Relaxed crystal structures

SmMoO4Cl (C2/m), relaxed in r2SCAN+rVV10:
{"group": "C2/m", "cell": {"a": 10.352, "b": 7.343, "c": 6.884, "beta": 106.92}, "sites": [["Sm", "4i", 0.2222, 0, 0.1101], ["Mo", "4i", 0.363, 0, 0.7318], ["O", "4i", 0.2951, 0, 0.4691], ["O", "4i", 0.4608, 0, 0.2041], ["O", "8j", 0.1974, 0.3138, 0.1517], ["Cl", "4i", 0.0095, 0, 0.7591]]}

HoCrO4Br (C2/m), relaxed in r2SCAN+rVV10:
{"group": "C2/m", "cell": {"a": 10.043, "b": 6.995, "c": 6.615, "beta": 104.81}, "sites": [["Ho", "4i", 0.2347, 0, 0.1216], ["Cr", "4i", 0.3624, 0, 0.732], ["Br", "4i", 0.0181, 0, 0.7528], ["O", "4i", 0.2897, 0, 0.4841], ["O", "4i", 0.4719, 0, 0.2302], ["O", "8j", 0.1871, 0.3158, 0.1442]]}

HoCrO4Cl (C2/m), relaxed in r2SCAN+rVV10:
{"group": "C2/m", "cell": {"a": 9.815, "b": 7.032, "c": 6.534, "beta": 105.23}, "sites": [["Ho", "4i", 0.2242, 0, 0.1133], ["Cr", "4i", 0.3618, 0, 0.7305], ["O", "4i", 0.2849, 0, 0.4804], ["O", "4i", 0.469, 0, 0.2325], ["O", "8j", 0.1886, 0.3165, 0.1453], ["Cl", "4i", 0.0155, 0, 0.7586]]}

HoMoO4Br (C2/m), relaxed in r2SCAN+rVV10:
{"group": "C2/m", "cell": {"a": 10.392, "b": 7.123, "c": 6.823, "beta": 107.06}, "sites": [["Ho", "4i", 0.231, 0, 0.1144], ["Mo", "4i", 0.3646, 0, 0.7329], ["O", "4i", 0.3006, 0, 0.4667], ["O", "4i", 0.4593, 0, 0.1974], ["O", "8j", 0.1983, 0.3096, 0.151], ["Br", "4i", 0.0095, 0, 0.752]]}

SmMoO4Br (C2/m), relaxed in r2SCAN+rVV10:
{"group": "C2/m", "cell": {"a": 10.564, "b": 7.31, "c": 6.944, "beta": 106.48}, "sites": [["Sm", "4i", 0.2307, 0, 0.1173], ["Mo", "4i", 0.3645, 0, 0.7338], ["O", "4i", 0.2985, 0, 0.4734], ["O", "4i", 0.4632, 0, 0.2048], ["O", "8j", 0.1942, 0.3136, 0.1483], ["Br", "4i", 0.012, 0, 0.7509]]}

HoMoO4Cl (C2/m), relaxed in r2SCAN+rVV10:
{"group": "C2/m", "cell": {"a": 10.165, "b": 7.154, "c": 6.765, "beta": 107.43}, "sites": [["Ho", "4i", 0.2223, 0, 0.1076], ["Mo", "4i", 0.3629, 0, 0.731], ["O", "4i", 0.2964, 0, 0.4626], ["O", "4i", 0.4568, 0, 0.1977], ["O", "8j", 0.2012, 0.3095, 0.1539], ["Cl", "4i", 0.0078, 0, 0.761]]}

SmCrO4Cl (C2/m), relaxed in r2SCAN+rVV10:
{"group": "C2/m", "cell": {"a": 10, "b": 7.212, "c": 6.652, "beta": 104.71}, "sites": [["Sm", "4i", 0.2247, 0, 0.1183], ["Cr", "4i", 0.3626, 0, 0.7327], ["O", "4i", 0.2839, 0, 0.4892], ["O", "4i", 0.4724, 0, 0.2392], ["O", "8j", 0.1845, 0.3205, 0.1431], ["Cl", "4i", 0.0182, 0, 0.7574]]}

SmCrO4Br (C2/m), relaxed in r2SCAN+rVV10:
{"group": "C2/m", "cell": {"a": 10.224, "b": 7.169, "c": 6.731, "beta": 104.31}, "sites": [["Sm", "4i", 0.2345, 0, 0.1262], ["Cr", "4i", 0.3631, 0, 0.7346], ["O", "4i", 0.2886, 0, 0.493], ["O", "4i", 0.4752, 0, 0.2363], ["O", "8j", 0.1832, 0.3196, 0.142], ["Br", "4i", 0.0207, 0, 0.752]]}
